Relaxed structures from a DFT study of Pt on Ru's site at the top of the slip by [001] on (110) in RuAl (Pm-3m)

They can include metastable forms and reference structures, such as a clean host or a free molecule. Learned potentials proposed many of the starting structures, and made any amorphous part.

A guest at one site (Al60PtRu59, net moment 3.4 μB), relaxed in r2SCAN with the slip held:
120
Lattice="0 8.4377 0 -8.9495 0 0 -1.4916 0 21.4073" pbc="T T T"
Al -7.46 0 1.018
Al -4.475 0 1.016
Al -1.49 0 1.018
Ru -8.95 2.109 1.04
Ru -5.968 2.109 1.038
Ru -2.98 2.109 1.037
Al -7.46 4.219 1.018
Al -4.475 4.218 1.016
Al -1.49 4.219 1.018
Ru -8.949 6.328 1.043
Ru -5.967 6.328 1.044
Ru -2.981 6.328 1.043
Ru -2.983 0 3.119
Al -4.475 2.109 3.145
Ru -8.949 4.221 3.125
Ru -5.967 4.22 3.119
Ru -2.983 4.219 3.119
Ru -8.949 8.436 3.125
Ru -5.967 8.437 3.119
Al -7.463 2.109 3.158
Al -1.487 2.109 3.159
Al -7.462 6.328 3.165
Al -4.474 6.328 3.161
Al -1.488 6.328 3.165
Al -7.458 0.001 5.227
Al -1.491 0.001 5.226
Al -7.458 4.218 5.227
Al -4.475 4.222 5.224
Al -1.491 4.218 5.226
Al -4.475 8.435 5.224
Ru -8.949 2.109 5.278
Ru -5.958 2.109 5.251
Ru -2.991 2.109 5.252
Ru -8.949 6.328 5.279
Ru -5.967 6.328 5.268
Ru -2.983 6.328 5.269
Ru -8.949 0.009 7.348
Ru -8.949 4.21 7.348
Ru -5.969 4.223 7.335
Ru -2.98 4.223 7.334
Ru -5.969 8.433 7.335
Ru -2.98 8.434 7.334
Al -7.413 2.109 7.36
Al -4.476 2.109 7.376
Al -1.537 2.109 7.359
Al -7.461 6.328 7.396
Al -4.475 6.328 7.386
Al -1.489 6.328 7.396
Al -7.43 4.239 9.317
Al -4.474 4.222 9.297
Al -1.52 4.239 9.315
Al -7.43 8.417 9.317
Al -4.474 8.434 9.297
Al -1.52 8.417 9.315
Pt -8.949 2.109 9.554
Ru -5.938 2.109 9.608
Ru -3.011 2.109 9.606
Ru -8.951 6.328 9.625
Ru -5.956 6.328 9.628
Ru -2.994 6.328 9.627
Ru -4.475 0.002 11.74
Ru -4.475 4.217 11.74
Ru -7.43 4.241 11.77
Ru -1.518 4.24 11.766
Ru -7.43 8.416 11.77
Ru -1.518 8.416 11.766
Al -8.95 2.109 12.026
Al -2.991 2.109 12.049
Al -5.961 2.109 12.051
Al -8.95 6.328 12.069
Al -5.954 6.328 12.074
Al -2.995 6.328 12.073
Al -5.964 0.002 13.98
Al -2.984 0.002 13.978
Ru -7.463 2.109 14.008
Ru -4.475 2.109 14.023
Ru -1.489 2.109 14.007
Al -8.949 4.22 13.961
Al -5.964 4.216 13.98
Al -2.984 4.217 13.978
Ru -7.457 6.328 14.037
Ru -4.475 6.328 14.043
Ru -1.494 6.328 14.038
Al -8.949 8.437 13.961
Ru -7.462 0.002 16.092
Ru -4.475 0.001 16.096
Ru -1.487 0.001 16.092
Al -8.95 2.109 16.125
Al -5.971 2.109 16.129
Al -2.979 2.109 16.129
Ru -7.462 4.217 16.092
Ru -4.475 4.218 16.096
Ru -1.487 4.218 16.092
Al -8.948 6.328 16.142
Al -5.97 6.328 16.147
Al -2.981 6.328 16.147
Al -8.949 0 18.204
Al -5.968 0.001 18.202
Al -2.981 0.001 18.201
Ru -7.46 2.109 18.237
Ru -4.475 2.109 18.236
Ru -1.49 2.109 18.235
Al -8.949 4.219 18.204
Al -5.968 4.218 18.202
Al -2.981 4.218 18.201
Ru -7.458 6.328 18.246
Ru -4.475 6.328 18.246
Ru -1.491 6.328 18.244
Ru -7.459 0 20.321
Ru -4.475 0 20.32
Ru -1.492 0 20.319
Al -8.95 2.109 20.341
Al -5.967 2.109 20.341
Al -2.981 2.109 20.339
Ru -7.459 4.219 20.321
Ru -4.475 4.218 20.32
Ru -1.492 4.219 20.319
Al -8.95 6.328 20.347
Al -5.966 6.328 20.349
Al -2.982 6.328 20.347

A guest at one site (Al60PtRu59, net moment 4.9 μB), relaxed in r2SCAN with the slip held:
120
Lattice="0 8.4377 0 -8.9495 0 0 -1.4916 0 21.4073" pbc="T T T"
Al -7.462 0 1.011
Al -4.475 0 0.999
Al -1.489 0 1.011
Ru -8.949 2.111 1.039
Ru -5.968 2.11 1.041
Ru -2.981 2.11 1.04
Al -7.464 4.219 1.024
Al -4.475 4.219 1.018
Al -1.486 4.219 1.024
Ru -8.949 6.327 1.039
Ru -5.968 6.327 1.041
Ru -2.981 6.327 1.04
Ru -8.95 0 3.115
Ru -5.956 0 3.1
Ru -2.994 0 3.1
Ru -8.95 4.219 3.137
Ru -5.966 4.219 3.12
Ru -2.983 4.219 3.12
Al -7.463 2.111 3.162
Al -4.474 2.114 3.159
Al -1.487 2.111 3.162
Al -7.463 6.326 3.162
Al -4.474 6.323 3.159
Al -1.487 6.327 3.162
Al -7.428 0 5.175
Al -4.475 0 5.217
Al -1.522 0 5.174
Al -7.465 4.219 5.231
Al -4.475 4.219 5.222
Al -1.485 4.219 5.231
Ru -8.949 2.09 5.285
Ru -5.967 2.11 5.266
Ru -2.983 2.11 5.267
Ru -8.949 6.348 5.285
Ru -5.967 6.328 5.266
Ru -2.983 6.328 5.267
Pt -8.949 0 7.343
Ru -5.984 0 7.332
Ru -2.964 0 7.332
Ru -5.955 4.219 7.342
Ru -2.994 4.219 7.342
Al -7.431 2.148 7.391
Al -4.476 2.103 7.382
Al -1.52 2.148 7.39
Ru -8.949 4.219 7.351
Al -7.431 6.29 7.391
Al -4.476 6.335 7.382
Al -1.52 6.29 7.39
Al -7.409 0 9.34
Al -4.474 0 9.295
Al -1.538 0 9.341
Al -7.46 4.219 9.315
Al -4.474 4.219 9.31
Al -1.489 4.219 9.315
Ru -8.95 2.086 9.605
Ru -5.959 2.112 9.611
Ru -2.991 2.112 9.611
Ru -5.959 6.326 9.611
Ru -2.991 6.326 9.611
Ru -8.95 6.352 9.605
Ru -4.473 0 11.741
Ru -4.474 4.219 11.748
Ru -7.465 0 11.763
Ru -1.488 0 11.764
Ru -7.46 4.219 11.757
Ru -1.486 4.219 11.756
Al -8.95 2.111 12.054
Al -5.966 2.11 12.057
Al -2.984 2.111 12.057
Al -8.95 6.327 12.054
Al -5.966 6.328 12.057
Al -2.984 6.327 12.057
Al -8.949 0 13.982
Al -5.964 0 13.974
Al -2.985 0 13.975
Ru -7.459 2.11 14.024
Ru -4.475 2.11 14.025
Ru -1.492 2.11 14.025
Al -8.949 4.219 13.982
Al -5.965 4.219 13.977
Al -2.982 4.219 13.976
Ru -7.459 6.328 14.024
Ru -4.475 6.327 14.025
Ru -1.492 6.328 14.025
Ru -7.457 0 16.093
Ru -4.476 0 16.093
Ru -1.492 0 16.094
Al -8.949 2.11 16.136
Al -5.966 2.11 16.136
Al -2.984 2.109 16.136
Ru -7.457 4.219 16.096
Ru -4.475 4.219 16.095
Ru -1.492 4.219 16.096
Al -8.949 6.328 16.136
Al -5.966 6.328 16.136
Al -2.984 6.329 16.136
Al -8.949 0 18.198
Al -5.966 0 18.201
Al -2.984 0 18.198
Ru -7.458 2.11 18.241
Ru -4.475 2.11 18.241
Ru -1.492 2.11 18.24
Al -8.949 4.219 18.202
Al -5.966 4.219 18.205
Al -2.984 4.219 18.203
Ru -7.458 6.328 18.241
Ru -4.475 6.328 18.241
Ru -1.492 6.328 18.24
Ru -7.461 0 20.315
Ru -4.473 0 20.315
Ru -1.492 0 20.314
Al -8.95 2.11 20.344
Al -5.966 2.11 20.345
Al -2.982 2.11 20.344
Ru -7.46 4.219 20.323
Ru -4.474 4.219 20.323
Ru -1.491 4.219 20.319
Al -8.95 6.328 20.344
Al -5.966 6.328 20.345
Al -2.982 6.328 20.344

A guest at one site (Al60PtRu59, net moment 5 μB), relaxed in r2SCAN with the slip held:
120
Lattice="0 8.4377 0 -8.9495 0 0 -1.4916 0 21.4073" pbc="T T T"
Al -7.464 -0.001 1.022
Al -1.487 -0.001 1.022
Ru -8.949 2.109 1.036
Ru -5.957 2.109 1.026
Ru -2.992 2.109 1.026
Al -7.464 4.219 1.022
Al -4.475 4.223 1.017
Al -1.487 4.22 1.022
Ru -8.949 6.328 1.044
Ru -5.967 6.328 1.036
Ru -2.982 6.328 1.036
Al -4.475 8.434 1.017
Ru -8.95 0.015 3.139
Al -7.43 2.109 3.12
Al -1.519 2.109 3.12
Ru -8.95 4.204 3.139
Ru -5.966 4.22 3.119
Ru -2.983 4.22 3.119
Al -4.474 6.328 3.148
Ru -5.966 8.436 3.119
Ru -2.983 8.436 3.119
Al -4.475 2.109 3.164
Al -7.463 6.328 3.158
Al -1.487 6.328 3.158
Al -4.474 0.017 5.226
Al -4.474 4.202 5.226
Al -7.431 4.258 5.227
Al -1.518 4.258 5.227
Al -7.431 8.399 5.227
Al -1.518 8.399 5.227
Pt -8.949 2.109 5.267
Ru -5.986 2.109 5.269
Ru -2.963 2.109 5.269
Ru -8.95 6.328 5.267
Ru -5.945 6.328 5.266
Ru -3.005 6.328 5.267
Ru -8.949 0.024 7.33
Ru -8.949 4.195 7.33
Ru -5.966 4.221 7.342
Ru -2.983 4.222 7.342
Ru -5.966 8.435 7.342
Ru -2.983 8.435 7.342
Al -7.427 2.109 7.431
Al -4.475 2.109 7.38
Al -1.524 2.109 7.43
Al -7.464 6.328 7.378
Al -4.476 6.328 7.396
Al -1.486 6.328 7.379
Al -7.458 0 9.305
Al -1.491 0 9.305
Al -7.458 4.219 9.305
Al -4.474 4.223 9.309
Al -1.491 4.219 9.305
Al -4.474 8.433 9.309
Ru -8.95 2.109 9.614
Ru -5.953 2.109 9.624
Ru -2.996 2.109 9.625
Ru -8.95 6.328 9.601
Ru -5.97 6.328 9.615
Ru -2.981 6.328 9.615
Ru -7.457 -0.001 11.747
Ru -1.492 0 11.747
Ru -7.457 4.22 11.747
Ru -1.492 4.219 11.747
Ru -4.474 0.001 11.752
Ru -4.474 4.217 11.752
Al -8.95 2.109 12.057
Al -5.967 2.109 12.063
Al -2.983 2.109 12.063
Al -8.95 6.328 12.052
Al -5.965 6.328 12.058
Al -2.985 6.328 12.058
Al -8.949 -0.001 13.974
Al -5.966 0 13.976
Al -2.982 0 13.976
Ru -7.46 2.109 14.026
Ru -4.476 2.109 14.028
Ru -1.491 2.109 14.026
Al -8.949 4.22 13.974
Al -5.966 4.219 13.976
Al -2.982 4.219 13.976
Ru -7.459 6.328 14.023
Ru -4.476 6.328 14.026
Ru -1.492 6.328 14.024
Ru -7.458 -0.001 16.093
Ru -4.475 0 16.094
Ru -1.491 -0.001 16.094
Al -8.949 2.109 16.135
Al -5.967 2.109 16.137
Al -2.983 2.109 16.135
Ru -7.458 4.219 16.093
Ru -4.475 4.219 16.094
Ru -1.491 4.22 16.094
Al -8.949 6.328 16.135
Al -5.967 6.328 16.137
Al -2.983 6.328 16.135
Al -8.949 0 18.202
Al -5.967 0 18.202
Al -2.983 0 18.201
Ru -7.46 2.109 18.238
Ru -4.473 2.109 18.238
Ru -1.491 2.109 18.238
Al -8.949 4.219 18.202
Al -5.967 4.219 18.202
Al -2.983 4.219 18.201
Ru -7.459 6.328 18.241
Ru -4.474 6.328 18.242
Ru -1.492 6.328 18.239
Ru -7.46 -0.001 20.321
Ru -4.474 -0.001 20.321
Al -8.951 2.109 20.341
Al -5.966 2.109 20.331
Al -2.98 2.109 20.341
Ru -7.46 4.22 20.321
Ru -4.474 4.22 20.321
Ru -1.492 4.22 20.319
Al -8.953 6.328 20.346
Al -5.966 6.328 20.343
Al -2.979 6.328 20.346
Ru -1.492 8.436 20.319

A guest at one site (Al60PtRu59, net moment 4.8 μB), relaxed in r2SCAN with the slip held:
120
Lattice="0 8.4377 0 -8.9495 0 0 -1.4916 0 21.4073" pbc="T T T"
Al -7.434 0 0.983
Al -4.475 0 1.023
Al -1.516 0 0.982
Ru -8.949 2.097 1.049
Ru -5.966 2.111 1.037
Ru -2.982 2.111 1.037
Al -7.463 4.219 1.02
Al -4.475 4.219 1.006
Al -1.488 4.219 1.02
Ru -8.949 6.341 1.049
Ru -5.966 6.327 1.037
Ru -2.982 6.327 1.037
Pt -8.95 0 3.13
Ru -5.984 0 3.122
Ru -2.965 0 3.123
Ru -8.95 4.219 3.124
Ru -5.945 4.219 3.12
Ru -3.005 4.219 3.121
Al -7.434 2.146 3.158
Al -4.475 2.093 3.159
Al -1.516 2.146 3.158
Al -7.434 6.292 3.158
Al -4.475 6.345 3.159
Al -1.516 6.292 3.158
Al -4.475 0 5.224
Al -7.46 4.219 5.226
Al -4.475 4.219 5.237
Al -1.49 4.219 5.226
Al -7.43 0 5.266
Al -1.519 0 5.266
Ru -8.949 2.097 5.255
Ru -5.966 2.111 5.269
Ru -2.983 2.111 5.27
Ru -8.949 6.341 5.255
Ru -5.966 6.327 5.269
Ru -2.983 6.327 5.27
Ru -8.948 0 7.343
Ru -8.949 4.219 7.333
Ru -5.966 4.219 7.341
Ru -2.983 4.219 7.341
Ru -5.958 0 7.351
Ru -2.989 0 7.352
Al -7.462 2.11 7.382
Al -4.476 2.112 7.39
Al -1.489 2.11 7.383
Al -7.462 6.328 7.382
Al -4.476 6.326 7.39
Al -1.489 6.328 7.383
Al -7.459 0 9.309
Al -4.475 0 9.32
Al -1.49 0 9.309
Al -7.46 4.219 9.303
Al -4.474 4.219 9.307
Al -1.489 4.219 9.303
Ru -8.95 2.111 9.613
Ru -5.97 2.11 9.616
Ru -2.981 2.111 9.617
Ru -8.95 6.327 9.613
Ru -5.97 6.327 9.616
Ru -2.981 6.327 9.617
Ru -7.456 0 11.749
Ru -1.491 0 11.75
Ru -7.456 4.219 11.746
Ru -4.475 4.219 11.75
Ru -1.493 4.219 11.746
Ru -4.475 0 11.757
Al -8.95 2.11 12.056
Al -5.967 2.11 12.058
Al -2.984 2.11 12.058
Al -8.95 6.328 12.056
Al -5.967 6.328 12.058
Al -2.984 6.328 12.058
Al -8.949 0 13.972
Al -5.966 0 13.976
Al -2.982 0 13.974
Ru -7.459 2.11 14.024
Ru -4.476 2.11 14.025
Ru -1.492 2.11 14.025
Al -8.948 4.219 13.971
Al -5.965 4.219 13.975
Al -2.983 4.219 13.973
Ru -7.459 6.328 14.024
Ru -4.476 6.328 14.025
Ru -1.492 6.328 14.025
Ru -7.46 0 16.091
Ru -4.473 0 16.091
Ru -1.491 0 16.092
Al -8.949 2.11 16.135
Al -5.966 2.109 16.135
Al -2.984 2.11 16.135
Ru -7.458 4.219 16.093
Ru -4.474 4.219 16.094
Ru -1.492 4.219 16.09
Al -8.949 6.328 16.135
Al -5.966 6.329 16.135
Al -2.984 6.328 16.135
Al -8.951 0 18.2
Al -5.966 0 18.19
Al -2.982 0 18.2
Ru -7.459 2.11 18.241
Ru -4.474 2.11 18.241
Ru -1.492 2.11 18.239
Al -8.954 4.219 18.202
Al -5.966 4.219 18.2
Al -2.978 4.219 18.203
Ru -7.459 6.327 18.241
Ru -4.474 6.327 18.241
Ru -1.492 6.328 18.239
Ru -7.449 0 20.308
Ru -4.484 0 20.308
Ru -1.492 0 20.317
Al -8.953 2.11 20.346
Al -5.966 2.113 20.343
Al -2.979 2.11 20.346
Ru -7.46 4.219 20.315
Ru -4.474 4.219 20.315
Ru -1.492 4.219 20.324
Al -8.953 6.328 20.346
Al -5.966 6.324 20.343
Al -2.979 6.327 20.346

A guest at one site (Al60PtRu59, net moment 4.7 μB), relaxed in r2SCAN with the slip held:
120
Lattice="0 8.4377 0 -8.9495 0 0 -1.4916 0 21.4073" pbc="T T T"
Al -4.475 0.015 1.018
Pt -8.95 2.109 1.035
Ru -5.983 2.109 1.04
Ru -2.966 2.109 1.04
Al -4.475 4.204 1.018
Al -7.435 4.255 1.019
Al -1.515 4.255 1.019
Ru -8.949 6.328 1.039
Ru -5.947 6.328 1.042
Ru -3.002 6.328 1.041
Al -7.435 8.402 1.019
Al -1.515 8.401 1.019
Ru -8.95 0.013 3.114
Ru -8.95 4.206 3.114
Ru -5.966 4.22 3.124
Ru -2.983 4.22 3.124
Ru -5.966 8.437 3.124
Ru -2.983 8.437 3.124
Al -7.435 2.109 3.195
Al -4.475 2.109 3.156
Al -1.515 2.109 3.196
Al -7.463 6.328 3.158
Al -4.474 6.328 3.169
Al -1.487 6.328 3.158
Al -7.462 4.22 5.225
Al -4.475 4.223 5.227
Al -1.487 4.22 5.225
Al -7.462 8.436 5.225
Al -4.475 8.434 5.227
Al -1.487 8.436 5.225
Ru -8.949 2.109 5.271
Ru -5.958 2.109 5.281
Ru -2.992 2.109 5.282
Ru -8.949 6.328 5.263
Ru -5.967 6.328 5.273
Ru -2.983 6.328 5.274
Ru -8.949 -0.001 7.339
Ru -5.966 -0.001 7.338
Ru -2.982 -0.001 7.337
Ru -8.949 4.219 7.339
Ru -5.966 4.219 7.338
Ru -2.982 4.219 7.337
Al -7.46 2.109 7.39
Al -4.476 2.109 7.401
Al -1.49 2.109 7.39
Al -7.463 6.328 7.386
Al -4.476 6.328 7.391
Al -1.488 6.328 7.386
Al -7.458 0 9.306
Al -1.49 0 9.305
Al -7.458 4.219 9.306
Al -4.474 4.22 9.305
Al -1.49 4.219 9.305
Al -4.474 8.437 9.305
Ru -8.95 2.109 9.614
Ru -5.968 2.109 9.616
Ru -2.982 2.109 9.615
Ru -8.95 6.328 9.616
Ru -5.969 6.328 9.615
Ru -2.981 6.328 9.615
Ru -7.457 -0.001 11.748
Ru -4.475 0 11.748
Ru -7.457 4.219 11.748
Ru -4.475 4.219 11.748
Ru -1.491 4.22 11.747
Ru -1.491 8.437 11.747
Al -8.951 2.109 12.055
Al -5.967 2.109 12.056
Al -2.983 2.109 12.055
Al -8.95 6.328 12.058
Al -5.967 6.328 12.058
Al -2.984 6.328 12.057
Al -8.949 0 13.973
Al -5.965 0 13.974
Al -2.983 0 13.973
Ru -7.46 2.109 14.021
Ru -4.474 2.109 14.021
Ru -1.492 2.109 14.023
Al -8.949 4.219 13.973
Al -5.965 4.219 13.974
Al -2.983 4.219 13.973
Ru -7.459 6.328 14.026
Ru -4.475 6.328 14.025
Ru -1.492 6.328 14.025
Al -8.951 2.109 16.132
Al -5.966 2.109 16.122
Al -2.983 2.109 16.132
Ru -7.459 4.22 16.093
Ru -4.474 4.22 16.093
Ru -1.492 4.22 16.092
Al -8.953 6.328 16.138
Al -5.966 6.328 16.135
Al -2.979 6.328 16.138
Ru -7.459 8.437 16.093
Ru -4.474 8.437 16.093
Ru -1.492 8.437 16.092
Al -8.953 -0.001 18.205
Al -2.979 -0.001 18.205
Ru -7.449 2.109 18.225
Ru -4.485 2.109 18.226
Ru -1.492 2.109 18.235
Al -8.953 4.219 18.205
Al -5.966 4.222 18.202
Al -2.979 4.219 18.205
Ru -7.458 6.328 18.237
Ru -4.474 6.328 18.237
Ru -1.491 6.328 18.244
Al -5.966 8.434 18.202
Ru -1.492 0.011 20.331
Al -8.924 2.109 20.304
Al -5.966 2.109 20.346
Al -3.008 2.109 20.304
Ru -7.459 4.22 20.318
Ru -4.475 4.22 20.318
Ru -1.492 4.208 20.331
Al -8.952 6.328 20.344
Al -5.966 6.328 20.336
Al -2.98 6.328 20.344
Ru -7.459 8.436 20.318
Ru -4.475 8.436 20.318
